Relaxed surfaces of TaMoTcW2O15 (R3c)

Miller indices refer to the conventional cell with roughly a = 5.2 Å, c = 66.3 Å. A slab's termination, or an adsorbate's site, needn't be the most stable one. Unless it was free, the lattice is the bulk crystal's, which may come from another functional.

A (1 0 -1 25) slab (10 Mo, 150 O, 10 Ta, 10 Tc and 20 W atoms), relaxed in r2SCAN with the first 65 atoms held:
200
Lattice="5.2568 0 0 -2.6284 43.9834 0 0 0 26.483" pbc="T T F"
W 2.628 7.129 11.423
Mo 2.628 24.723 11.422
Ta 0 33.515 11.43
W 2.628 42.308 11.436
Tc 0 15.891 11.483
O 4.17 14.373 12.005
O 1.502 5.493 12.087
O 1.508 23.085 12.088
O -1.111 31.851 12.057
O 2.99 36.565 12.123
O 1.458 40.703 12.077
O 3 1.359 12.243
O 0.413 10.172 12.24
O 2.961 18.994 12.243
O 0.368 27.754 12.245
O 1.448 14.913 12.322
O 4.123 6.043 12.409
O -1.136 23.64 12.413
O 1.523 32.468 12.419
O -1.125 41.2 12.369
Mo 0 4.695 12.574
Ta 2.628 13.487 12.582
W 0 22.28 12.587
W 2.628 31.084 12.575
Tc 0 39.846 12.634
O 1.12 3.057 13.239
O 3.739 11.823 13.209
O 1.17 20.675 13.229
O -1.502 29.448 13.238
O 1.087 38.328 13.157
O -0.361 16.537 13.274
O 2.26 7.726 13.397
O 2.257 25.314 13.395
O -0.413 34.127 13.392
O 2.296 42.949 13.395
O 3.754 21.172 13.521
O -1.448 38.868 13.474
O 3.765 3.612 13.565
O 1.105 12.44 13.57
O 1.134 29.998 13.561
W 2.628 2.252 13.739
W 0 11.056 13.726
Mo 0 28.65 13.726
Ta 2.628 37.442 13.734
Tc 2.628 19.818 13.786
O 1.542 18.3 14.309
O 1.458 0.646 14.381
O 4.13 9.42 14.39
O -1.12 27.012 14.391
O 1.518 35.778 14.36
O 0.361 40.492 14.426
O 0.371 5.286 14.547
O 3.041 14.099 14.544
O 0.333 22.921 14.546
O 2.996 31.681 14.548
O 4.077 18.84 14.625
O 4.132 1.144 14.672
O 1.495 9.97 14.713
O 1.492 27.567 14.717
O -1.105 36.395 14.722
Mo 2.628 8.621 14.877
Ta 0 17.413 14.886
W 2.628 26.207 14.891
W 0 35.011 14.878
Tc 2.628 43.773 14.938
O 3.13 23.099 6.718
O 0.154 32.235 6.847
O 2.669 5.995 6.89
O 0.048 14.76 6.958
O 2.716 41.165 6.964
O -0.11 19.823 7.454
O 0.58 2.047 7.622
O 3.126 11.186 7.701
O 0.542 37.32 7.689
O 1.465 24.738 7.997
W 2.309 23.26 8.207
O -1.444 30.209 8.185
O 3.73 3.635 8.33
Tc -0.51 31.77 8.293
Ta 2.637 5.167 8.388
O -1.515 38.985 8.423
Mo 2.636 40.36 8.427
O 1.062 12.563 8.479
W -0.022 13.986 8.466
O 0.916 22.081 8.517
O 1.103 30.395 8.536
O -1.867 32.748 8.455
O 0.896 4.549 8.742
O -0.492 8.697 8.656
O 0.956 39.809 8.73
O 3.561 13.443 8.804
O 3.534 21.525 8.804
O -0.699 26.174 8.794
O 2.219 35.343 8.823
O 2.266 17.316 8.892
Mo -0.232 20.623 8.914
O -0.387 43.885 8.888
W 0.055 2.856 9.006
Tc 2.694 11.646 9.242
W 0.145 38.016 9.187
Ta 2.381 29.401 9.326
O 1.474 27.76 9.456
O 1.638 10.29 9.704
O 4.257 1.483 9.798
O 0.484 15.123 9.8
O -1.088 19.068 9.818
O 0.317 32.494 9.782
O -1.031 36.735 9.799
O -2.143 41.481 9.803
O 3.126 6.338 9.862
O 1.48 19.738 9.868
O 3.132 23.933 9.893
O 1.604 2.233 10.081
O 4.183 11.063 10.08
O -1.137 28.485 10.081
O 1.603 37.462 10.145
Ta -0.054 9.355 10.186
W 2.55 18.379 10.212
W -0.135 26.99 10.158
Mo 2.633 0.75 10.285
Tc 2.668 35.844 10.354
O -1.539 34.328 10.772
O 1.079 7.825 10.864
O 2.27 12.635 10.94
O 3.821 16.654 10.913
O 1.139 25.513 10.868
O 1.126 43.052 10.889
O 2.178 30.183 11.011
O -0.338 39.079 11.041
O 4.898 3.858 11.057
O -0.321 21.38 11.107
O 1.133 34.931 11.101
O 3.658 8.576 11.237
O 1.102 17.229 11.193
O -1.522 43.677 11.205
O -1.485 26.092 11.313
O 1.11 33.453 15.523
O -1.484 42.321 15.473
O 3.776 7.194 15.613
O 2.231 20.39 15.594
O -1.388 24.743 15.558
O 2.327 2.695 15.676
O 0.955 15.68 15.653
O -0.475 29.135 15.728
O 2.202 38.118 15.683
O 1.296 42.817 15.819
O 1.226 7.691 15.916
W 2.624 15.107 15.939
O 1.251 25.198 15.889
O -1.462 34.054 15.923
O 3.717 16.499 15.992
W 0.051 6.302 16.144
Mo 2.632 32.711 16.133
O 4.343 12.019 16.235
Tc 0.057 23.832 16.2
O 1.492 12.085 16.317
O 4.254 4.361 16.403
O 1.728 30.58 16.499
Ta -0.043 41.569 16.46
O -0.984 22.168 16.605
O 1.738 5.139 16.681
O 0.514 0.464 16.759
O 0.461 18.127 16.795
O -1.109 39.812 16.834
O 2.931 9.723 16.941
O 1.631 22.824 16.883
O 0.4 35.744 16.863
W 0.144 30.112 17.044
O -0.756 31.584 16.978
Tc 2.78 3.841 17.134
Ta 2.691 21.338 17.075
O 2.925 27.089 17.051
W 2.925 11.418 17.247
W 2.613 38.949 17.159
O 1.558 40.376 17.171
O 2.805 14.082 17.354
O 3.676 1.938 17.837
Mo 0.305 12.559 17.843
O -0.286 24.219 17.813
O 2.307 32.683 17.805
O -0.205 6.322 17.851
O -0.388 42.346 18.001
O 1.057 2.845 18.074
O 3.775 19.922 18.124
O -1.536 37.587 18.132
Ta 0.068 1.393 18.2
O 0.202 14.182 18.174
W 0.15 19.172 18.235
Mo 0.077 36.76 18.271
O 1.322 20.538 18.376
Tc 2.702 28.084 18.417
O 1.105 28.839 18.423
O -1.342 29.322 18.43
O 1.316 38.084 18.412
O 4.172 11.74 18.706
O 3.077 4.188 18.763
O 1.68 11.785 18.751
O 0.22 18.22 19.647
O 0.096 35.831 19.669
O 2.851 27.167 19.796
